Relaxed structures: amorphous Al63Zr30Ti7 oxide

A learned potential made each cell by melting and quenching, and DFT then relaxed it at 0 K.

A cell of the glass, with its volume free (Al24O64Ti3Zr11), relaxed in r2SCAN+rVV10:
102
Lattice="10.5448 0 0 0 10.5448 0 0 0 10.5448" pbc="T T T"
O 4.506 0.892 0.004
O 5.074 7.347 0.094
Al 6.256 0.412 0.206
O 2.02 6.067 0.216
O 0.429 3.578 0.312
Al 9.27 7.834 0.368
O 10.231 9.324 0.533
O 7.532 7.898 0.611
O 7.73 5.473 0.837
O 2.473 8.542 0.817
O 2.943 3.308 0.956
O 1.449 0.629 1.124
Zr 6.782 3.643 1.092
Ti 3.154 1.385 1.161
O 8.882 2.962 1.346
Al 5.981 8.263 1.381
O 10.063 6.825 1.593
O 5.825 9.978 1.649
Zr 1.544 7.22 1.982
Ti 10.49 3.215 2.139
O 5.139 3.308 2.17
O 8.529 0.21 2.258
Al 8.654 5.703 2.434
Zr 10.389 10.301 2.357
Ti 3.436 4.287 2.594
O 3.276 6.152 2.59
O 3.842 0.906 2.669
O 5.663 7.46 2.914
O 7.404 4.379 3.02
O 10.01 4.67 3.106
O 1.461 9.019 3.07
O 0.086 1.687 3.182
O 1.812 3.879 3.294
Al 5.367 10.505 3.385
O 8.405 6.982 3.63
O 6.498 1.396 3.693
Al 7.972 0.259 3.942
Al 4.589 6.424 3.887
O 4.393 4.594 4.134
O 6.777 9.485 4.09
Zr 6.084 3.385 4.166
O 9.721 9.602 4.247
O 0.87 6.577 4.29
Al 2.412 9.802 4.3
Al 6.938 7.715 4.381
Al 0.805 4.76 4.533
O 4.161 9.815 4.594
O 1.948 0.908 4.808
Al 0.18 1.533 5.03
O 6.07 6.258 5.007
Zr 9.722 7.775 5.044
O 8.863 1.204 5.219
O 0.005 3.329 5.337
O 3.689 6.93 5.362
O 4.782 2.315 5.463
O 2.037 8.837 5.736
Al 3.27 1.544 5.823
O 7.962 8.012 5.946
O 7.14 3.32 5.952
O 1.721 5.135 6.117
Al 1.93 6.952 6.052
Al 5.076 6.311 6.454
O 7.039 0.024 6.74
Zr 9.046 3.574 6.714
O 9.065 5.514 6.696
Zr 3.8 8.97 6.732
O 0.135 0.887 6.752
O 0.282 7.428 6.755
Al 8.915 0.467 6.922
O 4.108 0.475 7.017
Zr 6.157 1.802 6.954
O 2.314 2.431 6.958
O 5.502 7.96 6.994
Al 1.84 4.028 7.428
O 4.999 4.911 7.384
O 2.89 7.224 7.692
O 9.178 9.461 7.812
O 8.312 1.925 7.872
Zr 7.165 8.788 7.879
Al 1.019 1.627 8.074
O 0.307 3.331 8.139
Al 10.504 8.342 8.184
Al 8.693 5.94 8.365
O 4.973 2.313 8.512
O 7.168 6.76 8.669
Al 3.939 0.681 8.842
Al 4.647 4.057 8.809
O 3.958 9.399 8.818
O 2.829 4.253 8.906
O 8.543 4.279 8.907
O 1.308 8.984 9.028
O 2.242 0.974 9.206
O 9.665 7.166 9.265
O 10.364 1.024 9.418
O 6.629 9.946 9.386
Zr 3.151 7.752 9.694
Zr 9.215 2.612 9.818
Al 0.972 10.343 10.12
O 5.642 4.679 10.152
Al 6.54 6.331 10.276
Al 1.945 4.355 10.429
O 7.158 1.932 10.538

A cell of the glass, with its volume free (Al24O64Ti3Zr11), relaxed in r2SCAN+rVV10:
102
Lattice="10.4838 0 0 0 10.4838 0 0 0 10.4838" pbc="T T T"
Al 8.452 4.407 0.338
O 0.04 7.424 0.505
O 7.478 1.435 0.609
O 2.266 1.459 0.676
O 1.838 4.778 0.918
O 7.44 6.775 0.851
O 6.908 4.235 1.123
O 6.265 9.769 1.054
Al 6.28 2.62 1.242
Al 7.956 10.316 1.414
O 4.426 5.241 1.513
O 3.257 9.569 1.469
O 9.551 4.952 1.575
O 0.444 2.661 1.933
O 8.724 8.877 2.083
Al 4.936 9.334 2.105
Zr 5.999 6.047 2.198
Al 1.483 1.297 2.254
Zr 9.179 6.901 2.296
O 0.745 10.177 2.253
Al 2.912 5.02 2.381
Ti 1.94 8.656 2.493
O 2.303 6.771 2.765
O 8.621 0.623 2.916
O 4.899 7.726 2.907
Al 10.354 4.034 2.975
O 6.386 2.491 3.051
Al 9.799 9.7 3.215
O 0.196 7.974 3.379
O 7.605 6.959 3.516
O 1.553 4.442 3.584
O 3.855 4.046 3.662
O 5.064 10.072 3.678
O 2.073 1.405 3.923
O 9.821 5.588 3.88
O 2.439 9.268 4.082
O 5.987 5.264 4.159
Al 5.507 3.54 4.274
Zr 8.033 1.859 4.384
O 9.767 2.995 4.352
Zr 1.077 6.331 4.485
O 10.299 10.109 4.849
Zr 4.292 8.312 4.874
O 4.564 2.194 5.031
Zr 2.697 3.1 5.033
Al 1.541 0.103 5.105
Al 5.215 0.615 5.072
Al 7.018 6.403 5.06
O 6.911 3.355 5.503
O 6.888 0.603 5.569
O 2.751 7.091 5.571
O 5.932 7.656 5.825
O 4.139 10.095 6.017
Al 10.309 2.907 6.096
O 1.207 4.296 6.179
O 0.138 7.218 6.18
O 8.328 8.939 6.224
O 1.15 1.582 6.287
O 8.911 1.698 6.325
Al 10.089 8.999 6.28
O 7.868 6.266 6.607
O 1.45 9.464 6.6
O 3.512 3.543 6.903
Al 7.99 0.131 7.017
O 9.343 4.079 7.08
Al 2.036 7.736 7.146
Al 7.131 8.001 7.262
Zr 7.51 3.313 7.385
O 3.593 8.421 7.747
Al 0.963 0.531 7.833
Al 2.197 4.446 7.76
Zr 9.653 6.018 7.75
O 9.879 9.996 7.836
Al 3.99 10.181 7.816
O 5.07 1.24 7.912
O 6.748 9.64 8.031
O 2.844 6.089 8.107
O 5.833 3.901 8.315
O 2.597 0.576 8.485
O 7.745 1.488 8.471
O 0.727 7.509 8.495
Ti 4.42 2.823 8.571
O 5.959 7.088 8.647
O 8.572 7.645 8.717
Al 4.201 7.157 8.793
O 0.674 4.879 8.887
O 0.231 1.64 9.017
O 2.717 3.433 9.198
O 8.202 5.173 9.23
Zr 6.156 0.392 9.642
Al 7.357 6.69 9.609
O 4.4 9.926 9.639
Al 9.045 1.436 9.734
Ti 10.177 8.828 9.663
O 1.223 9.582 10.011
Zr 1.657 6.372 10.133
O 9.361 3.047 10.321
O 3.384 7.232 10.338
O 8.964 10.203 10.331
Al 2.784 10.454 10.28
O 5.143 2.16 10.397
Zr 1.031 3.071 10.391

A cell of the glass, with its volume free (Al24O64Ti3Zr11), relaxed in r2SCAN+rVV10:
102
Lattice="10.3957 0 0 0 10.3957 0 0 0 10.3957" pbc="T T T"
Zr 6.215 4.496 0.115
O 1.902 9.554 0.066
O 5.742 2.487 0.246
O 4.721 8.381 0.337
O 0.477 3.563 0.464
O 2.318 7.064 0.509
Al 6.607 0.955 0.617
Al 4.029 6.717 0.622
Al 6.526 8.003 0.785
O 2.78 1.301 0.898
O 8.305 7.386 1.014
O 7.264 9.679 0.956
O 9.883 0.454 1.061
Ti 9.362 2.378 1.15
O 6.002 6.314 1.175
Al 9.051 9.228 1.154
O 2.913 3.734 1.293
O 5.103 0.431 1.62
Al 9.83 6.576 1.577
O 0.323 8.222 1.615
Zr 1.29 0.144 1.928
O 7.629 1.495 2.082
Al 1.301 3.881 2.118
Zr 4.293 2.407 2.195
O 8.74 3.77 2.196
O 5.684 4.079 2.236
O 0.891 5.661 2.19
O 3.752 6.423 2.378
Al 2.122 7.245 2.409
O 0.694 2.151 2.453
O 2.64 9.001 2.792
O 6.453 7.994 3.018
O 8.678 9.355 2.979
Zr 6.703 10.215 3.146
Zr 5.541 5.989 3.22
O 9.219 6.49 3.23
O 5.71 1.827 3.693
O 3.03 2.377 3.663
Zr 7.509 3.012 3.664
Al 8.19 7.831 3.653
Al 0.309 5.759 3.987
O 1.372 0.366 4.092
O 0.814 4.005 4.058
Al 1.339 2.177 4.236
O 1.691 6.858 4.221
Al 2.731 9.701 4.422
O 6.818 4.818 4.465
O 9.129 2.385 4.823
O 4.504 6.093 4.933
O 7.297 0.175 4.951
O 4.273 0.027 5.053
O 7.885 7.691 5.33
Al 5.26 1.564 5.432
O 9.83 5.773 5.545
O 6.825 2.48 5.79
Zr 2.845 6.448 5.939
O 2.677 8.732 5.91
Al 8.127 1.203 6.149
O 1.269 2.287 6.141
O 4.314 2.964 6.069
Zr 10.09 3.855 6.138
Zr 5.946 4.329 6.346
O 1.695 4.875 6.433
Ti 8.263 6.404 6.448
O 8.123 4.434 6.785
Al 4.419 9.824 6.773
O 5.447 0.871 7.116
O 6.456 6.181 7.13
O 9.21 2.053 7.345
O 4.201 5.146 7.263
O 0.56 10.065 7.307
Zr 2.792 3.443 7.417
O 5.512 8.598 7.35
Al 0.476 1.383 7.542
O 8.223 9.996 7.536
Al 2.046 8.941 7.589
O 8.933 7.314 7.844
O 3.307 7.37 7.778
Al 9.708 8.979 8.048
Ti 4.997 6.766 8.118
O 10.048 4.257 8.228
O 3.324 10.015 8.192
O 6.441 3.389 8.344
Al 6.763 9.381 8.322
O 0.922 7.917 8.386
Al 8.334 3.651 8.501
Al 5.489 1.908 8.644
O 1.461 2.068 8.745
O 3.852 2.393 8.992
O 2.256 4.447 9.176
O 5.995 0.302 9.406
O 6.891 7.882 9.364
Al 0.599 4.815 9.558
O 7.862 5.207 9.601
Al 8.515 6.96 9.587
O 4.732 5.708 9.678
O 9.527 8.806 9.817
O 8.411 2.555 10.016
Al 2.395 2.836 10.124
O 10.221 6.296 10.204
Al 0.954 7.991 10.18
Zr 3.778 10.145 10.253

A cell of the glass, with its volume free (Al24O64Ti2Zr12), relaxed in r2SCAN+rVV10:
102
Lattice="10.6879 0 0 0 10.6879 0 0 0 10.6879" pbc="T T T"
O 8.098 10.021 0.017
Al 7.685 5.567 0.164
Zr 2.479 2.786 0.497
O 8.959 1.927 0.632
O 2.282 9.519 0.587
O 4.045 7.365 0.682
O 6.074 5.742 0.832
O 3.7 0.928 0.901
O 6.233 3.075 0.932
O 0.534 3.573 0.928
Zr 10.587 5.493 1.075
O 0.344 7.785 1.232
O 6.133 8.629 1.311
Al 10.436 2.13 1.528
O 8.547 4.793 1.526
O 1.247 1.28 1.63
Al 2.472 0.096 1.846
O 6.691 0.704 1.774
Al 5.492 7.084 1.862
Zr 2.426 7.824 1.854
O 3.392 3.583 1.985
O 1.667 5.8 2.035
O 8.993 8.764 2.002
Ti 7.354 9.631 1.957
Zr 7.599 2.491 2.259
O 4.145 7.317 3.036
Al 10.249 8.012 3.004
O 9.659 2.21 3.103
O 9.852 6.209 3.065
O 2.546 9.647 3.123
O 6.8 6.764 3.237
Al 8.069 5.487 3.293
Al 3.095 3.843 3.701
O 7.303 3.881 3.692
O 1.231 7.607 3.71
O 1.246 3.775 3.764
Al 0.997 5.679 3.753
O 7.179 9.406 3.925
O 4.807 4.644 4.001
Al 4.228 6.24 4.34
O 10.205 9.285 4.314
O 6.37 1.533 4.384
Al 0.218 2.47 4.376
O 1.276 1.08 4.712
O 2.626 5.624 4.678
O 3.693 2.616 4.857
Zr 1.548 9.404 4.924
Al 6.858 0.015 5.077
Zr 5.794 3.276 5.144
O 8.216 5.795 5.101
Zr 7.03 7.567 5.289
O 0.263 5.627 5.369
Al 2.768 1.406 5.741
O 9.856 3.126 5.71
O 4.983 6.993 5.691
O 3.128 10.348 5.838
O 8.429 0.503 5.855
Al 9.445 9.71 5.857
Al 9.503 4.922 5.974
Al 1.724 6.14 6.224
O 5.984 9.702 6.233
O 8.48 8.355 6.302
O 2.004 7.936 6.364
Al 8.755 2.07 6.673
O 7.418 3.226 6.693
O 0.265 10.072 6.706
O 5.099 4.167 7.002
O 1.827 2.196 7.091
O 4.279 1.421 7.185
O 2.839 5.256 7.349
O 6.682 6.195 7.317
Ti 4.898 6.111 7.405
Zr 4.419 9.975 7.4
O 9.051 5.195 7.678
O 0.662 6.36 7.663
Al 7.359 4.614 7.824
Zr 3.508 3.158 8.007
Al 1.374 8.164 8.105
Zr 0.739 0.743 8.208
O 9.528 1.629 8.202
O 4.561 7.906 8.186
O 2.218 9.747 8.486
Al 9.842 6.458 8.707
O 10.379 8.21 8.819
Al 1.712 5.515 8.877
O 7.088 1.322 9.319
O 4.649 5.555 9.303
O 2.278 7.146 9.37
O 4.641 10.467 9.42
O 2.179 1.364 9.55
O 2.285 3.998 9.51
O 7.115 4.497 9.55
Al 3.991 7.168 9.689
Al 8.735 0.919 9.837
O 4.538 2.898 9.848
O 0.18 5.504 9.832
O 10.394 0.017 9.905
Al 2.971 10.513 9.993
O 8.756 6.813 10.241
Al 5.512 4.334 10.45
Zr 5.69 1.219 10.624
Zr 9.726 8.876 10.641

A cell of the glass, with its volume free (Al24O64Ti3Zr11), relaxed in r2SCAN+rVV10:
102
Lattice="10.6271 0 0 0 10.6271 0 0 0 10.6271" pbc="T T T"
O 3.326 0.806 0.037
O 7.873 3.387 0.071
Al 8.719 6.775 0.129
O 7.53 8.036 0.213
O 2.245 5.358 0.523
O 10.378 7.286 0.527
Zr 10.582 9.354 0.981
O 0.434 0.753 1.101
Ti 4.101 5.5 1.237
Zr 5.695 8.251 1.151
Zr 0.346 5.378 1.331
O 8.805 5.489 1.279
Al 2.766 8.525 1.355
O 5.834 6.116 1.523
O 4.185 9.571 1.632
Al 3.908 0.685 1.711
O 10.097 3.402 1.691
O 2.077 2.656 1.849
Al 8.335 3.8 1.753
O 3.473 7.111 2.081
O 4.942 2 2.282
Al 0.474 2.067 2.278
O 9.203 9.296 2.306
O 1.542 9.059 2.509
O 7.813 2.036 2.83
O 6.979 4.334 2.788
O 3.756 4.751 2.86
O 6.641 8.023 2.902
O 0.82 5.719 3.124
O 2.951 0.628 3.21
Al 6.247 2.796 3.158
Al 6.597 6.089 3.169
Zr 3.331 2.733 3.641
O 10.455 1.593 3.838
Al 3.616 6.611 3.784
O 8.229 6.314 3.904
Zr 8.43 8.378 3.899
Al 2.495 9.671 3.926
Al 8.722 1.247 4.078
O 3.776 8.44 4.277
O 5.284 6.326 4.438
O 5.309 3.271 4.558
O 8.228 10.318 4.648
O 1.73 3.416 4.759
Al 1.059 5.148 4.792
O 10.033 4.339 4.866
O 2.476 6.233 5.034
O 10.142 8.037 5.016
Al 10.598 2.698 5.295
Al 8.707 5.379 5.272
O 3.544 1.65 5.45
Al 5.168 8.039 5.387
O 1.615 9.906 5.427
O 8.774 2.228 5.597
O 7.022 8.178 5.558
Al 5.497 4.282 6.007
O 7.189 4.905 6.073
O 6.403 1.138 6.16
Ti 0.317 9.02 6.236
O 5.193 9.658 6.247
Al 4.673 0.691 6.378
Zr 7.364 9.941 6.518
O 3.803 4.401 6.598
O 1.135 5.176 6.69
O 0.694 2.111 6.775
Al 2.924 5.951 6.757
O 9.284 6.099 6.779
O 4.334 7.154 6.806
Zr 2.56 2.666 6.949
Ti 7.591 2.361 7.032
O 9.627 9.995 7.078
O 5.928 3.229 7.447
Al 7.843 5.607 7.786
O 1.03 8.114 7.802
O 3.861 1.159 7.871
O 8.098 0.98 8.077
O 8.268 3.823 8.242
Zr 0.198 6.138 8.214
O 6.989 8.812 8.236
O 6.253 5.865 8.542
O 2.518 6.056 8.523
Al 9.858 0.408 8.581
Zr 5.197 7.703 8.553
O 3.802 9.365 8.745
O 1.104 0.072 8.91
Al 2.061 9.166 8.897
O 2.32 3.149 9.022
O 8.853 6.401 9.074
Al 4.576 0.363 9.418
O 10.197 1.977 9.427
Zr 6.136 3.598 9.488
Al 9.338 3.472 9.636
Al 2.784 4.734 9.61
O 5.632 1.803 9.71
O 0.046 4.669 9.7
Al 7.559 9.466 9.785
O 9.251 9.946 9.927
Zr 1.521 1.649 10.187
O 4.428 4.427 10.285
O 5.915 9.91 10.306
O 4.512 7.291 10.385
O 1.813 8.732 10.568
